Relaxed structures: Ag2Li2TiS4

The Li and Ag atoms of Ag2Li2TiS4 were arranged in different patterns on the sites that they share. All patterns used one cell of 18 atoms with 8 of these sites, and the atoms and the lattice relaxed.

Ag2Li2TiS4 (I-42m), relaxed in PBEsol (GPAW):
{"group": "I-42m", "cell": {"a": 5.883, "c": 10.547}, "sites": [["Ag", "4e", 0, 0, 0.2231], ["Li", "4c", 0, 0.5, 0], ["S", "8i", 0.2289, 0.2289, 0.6171], ["Ti", "2b", 0, 0, 0.5]]}

Ag2Li2TiS4 (C2), relaxed in PBEsol (GPAW):
{"group": "C2", "cell": {"a": 8.185, "b": 10.732, "c": 5.797, "beta": 133.74}, "sites": [["Ag", "2a", 0, 0.282, 0], ["Ag", "2b", 0, 0.9955, 0.5], ["Li", "2a", 0, 0.7173, 0], ["Li", "2b", 0, 0.496, 0.5], ["S", "4c", 0.2269, 0.8774, 0.0139], ["S", "4c", 0.2332, 0.1241, 0.4524], ["Ti", "2a", 0, 0.0061, 0]]}
